Relaxed surfaces of SiZnNi (F-43m)

Miller indices refer to the conventional cell with roughly a = 5.5 Å. A slab's termination, or an adsorbate's site, needn't be the most stable one. Unless it was free, the lattice is the bulk crystal's, which may come from another functional.

A (210) slab (20 Ni, 20 Si and 20 Zn atoms), relaxed in r2SCAN with the first 22 atoms held:
60
Lattice="5.4781 0 0 0 12.2495 0 0 0 26.2295" pbc="T T F"
Si 0 1.225 11.277
Zn 2.739 1.225 11.277
Zn 0 7.35 11.277
Si 2.739 7.35 11.277
Ni 1.37 5.512 11.89
Ni 4.109 11.637 11.89
Zn 0 3.675 12.502
Si 2.739 3.675 12.502
Si 0 9.8 12.502
Zn 2.739 9.8 12.502
Ni 1.37 1.837 13.115
Ni 4.109 7.962 13.115
Zn 0 0 13.727
Si 2.739 0 13.727
Si 0 6.125 13.727
Zn 2.739 6.125 13.727
Ni 4.109 4.287 14.34
Ni 1.37 10.412 14.34
Si 0 2.45 14.952
Zn 2.739 2.45 14.952
Zn 0 8.575 14.952
Si 2.739 8.575 14.952
Si 2.926 5.877 7.73
Zn 1.573 10.515 7.738
Si 5.333 12.188 7.675
Zn 0.561 6.499 7.894
Ni 1.517 4.283 8.29
Ni 3.994 10.465 8.299
Zn 2.581 8.373 8.472
Zn 0.022 2.463 8.594
Si 2.684 2.494 8.902
Si 5.339 8.71 8.926
Ni 1.441 0.565 9.263
Ni 4.173 6.78 9.334
Ni 4.066 0.645 9.397
Si 0.077 4.878 10.006
Zn 0.068 11.005 10.131
Si 2.738 11.021 10.107
Zn 2.864 4.943 10.169
Ni 4.185 3.008 10.572
Ni 1.423 9.161 10.637
Ni 4.162 0.639 15.592
Ni 1.446 6.792 15.658
Zn 0.125 4.856 16.06
Zn 2.807 11.045 16.099
Si 5.477 11.028 16.122
Si 2.816 4.921 16.224
Ni 1.327 9.154 16.832
Ni 1.434 3.02 16.896
Ni 4.18 9.235 16.966
Si 2.6 1.089 17.304
Si 5.423 7.306 17.327
Zn 2.761 7.337 17.635
Zn 5.32 1.426 17.757
Ni 4.256 5.517 17.94
Ni 1.255 11.584 17.93
Zn 3.3 3.3 18.335
Si 0.187 3.923 18.5
Zn 4.312 11.534 18.492
Si 2.594 9.861 18.554

A (210) slab (10 Ni, 10 Si and 10 Zn atoms), relaxed in r2SCAN with the first 12 atoms held:
30
Lattice="5.4781 0 0 -2.7391 6.1247 0 0 0 25.617" pbc="T T F"
Si 0 4.9 10.665
Zn 2.739 4.9 10.665
Ni -1.37 3.062 11.277
Si 0 1.225 11.89
Zn 2.739 1.225 11.89
Ni 1.37 5.512 12.502
Zn 0 3.675 13.115
Si 2.739 3.675 13.115
Ni 1.37 1.837 13.727
Zn 0 0 14.34
Si 2.739 0 14.34
Ni -1.37 4.287 14.952
Si 0.085 3.387 7.124
Zn 3.228 4.075 7.25
Ni 4.079 1.823 7.709
Zn -0.253 5.963 8.016
Si 5.37 0.117 8.355
Ni 1.371 4.333 8.709
Si 2.752 2.473 9.448
Zn 0.058 2.495 9.523
Ni 1.417 0.621 10.031
Si 0.001 2.422 15.536
Zn 2.826 2.421 15.51
Ni 1.331 0.532 16.216
Ni 4.177 0.581 16.355
Si 2.644 4.77 16.713
Ni 1.331 2.96 17.335
Zn -0.023 4.925 17.263
Zn -1.073 2.79 17.932
Si 2.611 1.222 17.965

A (111) slab (5 Ni, 5 Si and 5 Zn atoms), relaxed in r2SCAN with the first 5 atoms held:
15
Lattice="3.8736 0 0 -1.9368 3.3547 0 0 0 28.2126" pbc="T T F"
Si 0 2.236 11.734
Zn 0 0 13.316
Ni 0 2.236 14.106
Si 1.937 1.118 14.897
Zn 0 2.236 16.478
Zn 0 2.236 7.223
Ni 1.937 1.118 7.896
Si 0 0 8.497
Zn 1.937 1.118 10.23
Ni 0 0 10.91
Ni 1.937 1.118 17.258
Si 0 0 18.075
Zn 1.937 1.118 19.633
Ni 0 0 20.452
Si 0 2.236 20.971

A (331) slab (20 Ni, 20 Si and 20 Zn atoms), relaxed in r2SCAN with the first 20 atoms held:
60
Lattice="7.7472 0 0 1.9368 8.4424 0 0 0 26.2335" pbc="T T F"
Si 3.874 0.889 11.074
Si 7.747 0.889 11.074
Zn 1.937 6.665 11.703
Zn 5.81 6.665 11.703
Ni 3.874 5.332 12.017
Ni 7.747 5.332 12.017
Si 1.937 3.999 12.331
Si 5.81 3.999 12.331
Zn 1.937 1.333 12.96
Zn 5.81 1.333 12.96
Ni 0 0 13.274
Ni 3.874 0 13.274
Si 3.874 7.109 13.588
Si 7.747 7.109 13.588
Zn 3.874 4.443 14.216
Zn 7.747 4.443 14.216
Ni 1.937 3.11 14.531
Ni 5.81 3.11 14.531
Si 3.874 1.777 14.845
Si 7.747 1.777 14.845
Ni 1.863 1.506 7.09
Ni 5.872 1.495 7.087
Si 7.738 0.314 7.476
Si 3.866 0.697 7.594
Ni 3.901 3.162 7.82
Zn 2.475 5.342 8.175
Ni 7.772 4.515 8.286
Zn 5.363 5.358 8.255
Si 1.756 3.044 8.626
Si 6.048 3.03 8.615
Zn 1.866 0.427 9.258
Zn 5.854 0.388 9.274
Ni 1.914 7.385 9.345
Ni 5.804 7.535 9.377
Si 7.704 6.207 9.825
Si 3.886 6.413 9.992
Zn 3.888 3.673 10.253
Zn 7.756 3.557 10.488
Ni 1.98 2.265 10.782
Ni 5.786 2.258 10.777
Zn 1.94 7.603 15.462
Zn 5.81 7.602 15.463
Si 1.937 4.915 15.93
Si 5.809 4.918 15.93
Ni 3.874 6.208 15.919
Ni 7.748 6.213 15.894
Zn 1.939 2.286 16.766
Zn 5.809 2.281 16.764
Ni 3.874 0.933 17.191
Ni 7.747 0.934 17.191
Si 3.872 8.18 17.253
Si 7.748 8.169 17.253
Ni 1.937 4.327 18.097
Ni 5.81 4.322 18.093
Si 3.873 3.075 18.19
Si 7.747 3.077 18.188
Zn 1.943 7.054 18.305
Zn 5.805 7.054 18.299
Zn 3.875 5.599 18.546
Zn 7.746 5.612 18.516

A (110) slab (8 Ni, 8 Si and 8 Zn atoms), relaxed in r2SCAN:
24
Lattice="3.8736 0 0 0 5.4781 0 0 0 27.5377" pbc="T T F"
Zn 0 2.767 6.937
Ni 1.937 1.304 7.024
Si 0 0.106 7.126
Si 1.937 2.705 8.895
Ni 0 4.094 8.882
Zn 1.937 5.461 8.975
Zn 0 2.74 10.835
Si 0 5.469 10.847
Ni 1.937 1.372 10.884
Zn 1.937 0.002 12.821
Si 1.937 2.74 12.803
Ni 0 4.108 12.78
Si 0 0.001 14.734
Zn 0 2.741 14.717
Ni 1.937 1.369 14.758
Zn 1.937 0.001 16.702
Si 1.937 2.73 16.691
Ni 0 4.111 16.654
Zn 0 2.722 18.562
Si 0 5.444 18.642
Ni 1.937 1.355 18.655
Si 1.937 2.845 20.412
Ni 0 4.043 20.513
Zn 1.937 0.028 20.601

A (100) slab (24 Ni, 24 Si and 24 Zn atoms), relaxed in r2SCAN with the first 28 atoms held:
72
Lattice="7.7472 0 0 -3.8736 7.7472 0 0 0 30.4144" pbc="T T F"
Ni 0 1.937 12.468
Ni 3.874 1.937 12.468
Ni 0 5.81 12.468
Ni 3.874 5.81 12.468
Si 0 0 13.838
Si 3.874 0 13.838
Zn 1.937 1.937 13.838
Zn 5.81 1.937 13.838
Si 0 3.874 13.838
Si 3.874 3.874 13.838
Zn -1.937 5.81 13.838
Zn 1.937 5.81 13.838
Ni 1.937 0 15.207
Ni 5.81 0 15.207
Ni -1.937 3.874 15.207
Ni 1.937 3.874 15.207
Zn 0 0 16.577
Zn 3.874 0 16.577
Si 1.937 1.937 16.577
Si 5.81 1.937 16.577
Zn 0 3.874 16.577
Zn 3.874 3.874 16.577
Si -1.937 5.81 16.577
Si 1.937 5.81 16.577
Ni 0 1.937 17.946
Ni 3.874 1.937 17.946
Ni 0 5.81 17.946
Ni 3.874 5.81 17.946
Ni 0 1.825 7.281
Ni 3.874 5.92 7.275
Zn 2.277 1.959 8.265
Zn 5.47 1.959 8.265
Zn -1.6 5.784 8.264
Zn 1.6 5.784 8.264
Si 0 3.672 8.475
Si 3.874 4.074 8.472
Si 0 7.741 8.483
Si 3.874 7.745 8.485
Ni 1.938 3.872 9.685
Ni 5.809 3.872 9.685
Ni -1.922 7.746 9.689
Ni 1.922 7.746 9.689
Zn 0 -0.001 11.068
Zn 3.874 0.002 11.102
Si 1.938 1.936 11.097
Si 5.809 1.936 11.097
Zn 0 3.871 11.085
Zn 3.874 3.876 11.086
Si -1.931 5.808 11.096
Si 1.931 5.808 11.096
Si 3.874 0.034 19.329
Zn 2.005 1.915 19.311
Zn 5.743 1.915 19.311
Si 0 3.876 19.272
Si 3.874 3.875 19.316
Zn -2.001 5.838 19.311
Zn 2.001 5.838 19.311
Si 3.874 7.711 19.331
Ni -1.842 3.876 20.738
Ni 1.842 3.876 20.738
Ni 1.938 0.004 20.82
Ni 5.809 0.004 20.82
Ni 0 1.885 20.77
Ni 0 5.866 20.796
Si 1.945 1.991 22.02
Si 5.802 1.991 22.02
Zn 3.874 3.88 22.002
Si -1.957 5.764 22.013
Si 1.957 5.764 22.013
Zn 3.874 0.473 22.117
Zn 3.874 7.299 22.119
Zn 0 3.868 22.33
